Relaxed structures: Fm-3m ErAs(100) on Fm-3m Pt(100)

1 cell of ErAs(100) on 2 of Pt(100), with [01-1] along [001]; the film is strained by −3.0% and −3.0% in the plane and +0.9% along its normal. The learned potential PET-MAD placed the film on the substrate, for up to three pairs of terminations. DFT then relaxed up to 6 Å on each side of the interface, with the rest of the substrate held and the rest of the film rigid, and the same atoms of each slab alone.

The interface (5 As, 5 Er and 12 Pt atoms), relaxed in r2SCAN+rVV10:
22
Lattice="2.7828 2.7828 0 -2.7828 2.7828 0 0 0 38.4" pbc="T T F"
Pt -1.391 1.393 7.368
Pt 1.392 1.393 7.368
Pt 0 2.783 9.28
Pt 2.782 2.782 9.28
Pt 1.39 1.391 11.241
Pt 1.39 4.174 11.241
Pt -2.782 2.782 13.174
Pt 0 2.782 13.174
Pt -1.389 1.39 15.089
Pt -1.389 4.172 15.184
Pt -2.778 2.78 17.175
Pt 0.004 2.78 17.175
As -1.384 4.169 19.054
Er -1.384 1.387 19.336
As -1.381 1.385 22.128
Er -1.381 4.168 22.116
Er -1.38 1.384 24.989
As -1.38 4.167 24.989
As -1.381 1.387 27.896
Er -1.38 4.169 27.928
Er -1.382 1.387 30.747
As -1.381 4.171 30.919

The strained slab of Fm-3m ErAs(100) alone (5 As and 5 Er atoms), relaxed in r2SCAN+rVV10:
10
Lattice="2.7828 2.7828 0 -2.7828 2.7828 0 0 0 25.6" pbc="T T F"
As -1.37 4.161 6.953
Er -1.37 1.378 7.127
As -1.369 1.378 9.932
Er -1.369 4.16 9.899
Er -1.369 1.377 12.801
As -1.369 4.16 12.801
As -1.37 1.381 15.708
Er -1.369 4.162 15.74
Er -1.372 1.381 18.559
As -1.371 4.164 18.731
